Relaxed structures: Fm-3m AgCl(110) on Fddd Sc2Se3(001)

2 cells of AgCl(110) on 1 of Sc2Se3(001), with [1-12] along [110]; the film is strained by −1.2% and −1.5% in the plane and +2.2% along its normal. The learned potential PET-MAD placed the film on the substrate, for up to three pairs of terminations. DFT then relaxed up to 6 Å on each side of the interface, with the rest of the substrate held and the rest of the film rigid, and the same atoms of each slab alone.

The interface (24 Ag, 24 Cl, 16 Sc and 24 Se atoms), relaxed in r2SCAN+rVV10:
88
Lattice="6.6451 0 0 2.197 6.2713 0 0 0 60.48" pbc="T T F"
Se 2.344 1.654 7.728
Se 6.494 4.615 7.726
Sc 4.418 3.141 8.1
Sc 3.322 0.005 9.594
Sc 7.741 3.138 9.585
Se 5.552 1.521 9.734
Se 3.286 4.755 9.737
Se 2.226 1.606 11.544
Se 6.619 4.666 11.544
Sc 4.42 3.136 11.637
Se 5.53 1.603 13.516
Sc 1.099 3.136 13.493
Se 3.312 4.668 13.516
Sc 0 0 15.376
Se 2.2 1.583 15.403
Sc 4.421 3.136 15.43
Se 6.643 4.688 15.403
Se 5.566 1.554 17.289
Sc 1.099 3.136 17.313
Se 3.276 4.718 17.289
Sc 0 0 19.243
Se 2.178 1.582 19.267
Se 6.664 4.689 19.267
Sc 3.322 0 21.126
Se 5.544 1.552 21.154
Sc 1.099 3.136 21.181
Se 3.298 4.719 21.154
Se 2.213 1.532 23.04
Se 6.629 4.739 23.04
Sc 0 0 23.064
Se 5.526 1.536 24.991
Se 3.32 4.73 24.989
Sc 5.52 6.27 24.978
Se 2.236 1.549 26.912
Sc 4.423 3.133 26.859
Se 6.61 4.714 26.908
Sc 2.199 6.267 26.891
Se 5.501 1.555 28.736
Se 3.346 4.706 28.736
Sc 5.523 6.265 28.789
Cl 2.297 1.432 30.732
Ag 4.422 3.128 30.698
Cl 6.557 4.814 30.722
Ag 2.197 6.267 30.672
Cl 5.596 1.599 32.74
Ag 1.106 3.116 32.668
Cl 3.246 4.653 32.738
Ag 5.529 6.245 32.816
Cl 2.218 1.547 34.722
Ag 4.424 3.12 34.712
Cl 6.638 4.681 34.726
Ag 2.201 6.256 34.714
Cl 5.538 1.545 36.704
Ag 1.103 3.113 36.704
Cl 3.314 4.68 36.704
Ag 5.524 6.248 36.704
Cl 2.215 1.545 38.691
Ag 4.426 3.113 38.691
Cl 6.636 4.68 38.691
Ag 2.202 6.248 38.691
Cl 5.538 1.545 40.679
Ag 1.103 3.113 40.679
Cl 3.314 4.68 40.679
Ag 5.524 6.248 40.679
Cl 2.215 1.545 42.666
Ag 4.426 3.113 42.666
Cl 6.636 4.68 42.666
Ag 2.202 6.248 42.666
Cl 5.538 1.545 44.654
Ag 1.103 3.113 44.654
Cl 3.314 4.68 44.654
Ag 5.524 6.248 44.654
Cl 2.215 1.545 46.641
Ag 4.426 3.113 46.641
Cl 6.636 4.68 46.641
Ag 2.202 6.248 46.641
Ag 1.093 3.103 48.583
Ag 5.514 6.238 48.583
Cl 5.535 1.543 48.669
Cl 3.311 4.678 48.669
Cl 2.226 1.554 50.56
Cl 6.647 4.689 50.56
Ag 4.443 3.115 50.792
Ag 2.219 6.251 50.792
Ag 1.109 3.114 52.418
Ag 5.53 6.25 52.418
Cl 5.546 1.547 52.732
Cl 3.322 4.683 52.732

The strained slab of Fm-3m AgCl(110) alone (24 Ag and 24 Cl atoms), relaxed in r2SCAN+rVV10:
48
Lattice="6.6451 0 0 2.197 6.2713 0 0 0 35.84" pbc="T T F"
Cl 1.833 1.359 6.555
Ag 8.808 6.238 7.225
Cl 6.795 4.848 7.291
Ag 3.479 2.389 7.996
Ag 7.619 3.161 9.099
Ag 5.519 6.09 9.168
Cl 5.527 1.603 9.338
Cl 3.329 4.644 9.314
Cl 2.183 1.508 11.096
Ag 4.397 3.101 11.33
Cl 6.655 4.681 11.32
Ag 2.195 6.237 11.262
Cl 5.536 1.538 13.247
Ag 1.101 3.106 13.247
Cl 3.312 4.673 13.247
Ag 5.522 6.241 13.247
Cl 2.213 1.538 15.235
Ag 4.424 3.106 15.235
Cl 6.634 4.673 15.235
Ag 2.2 6.241 15.235
Cl 5.536 1.538 17.222
Ag 1.101 3.106 17.222
Cl 3.312 4.673 17.222
Ag 5.522 6.241 17.222
Cl 2.213 1.538 19.21
Ag 4.424 3.106 19.21
Cl 6.634 4.673 19.21
Ag 2.2 6.241 19.21
Cl 5.536 1.538 21.197
Ag 1.101 3.106 21.197
Cl 3.312 4.673 21.197
Ag 5.522 6.241 21.197
Cl 2.213 1.538 23.185
Ag 4.424 3.106 23.185
Cl 6.634 4.673 23.185
Ag 2.2 6.241 23.185
Ag 1.091 3.096 25.126
Ag 5.512 6.231 25.126
Cl 5.533 1.536 25.212
Cl 3.309 4.671 25.212
Cl 2.224 1.547 27.103
Cl 6.645 4.682 27.103
Ag 4.441 3.108 27.335
Ag 2.217 6.244 27.335
Ag 1.107 3.107 28.961
Ag 5.528 6.243 28.961
Cl 5.545 1.54 29.276
Cl 3.321 4.676 29.276
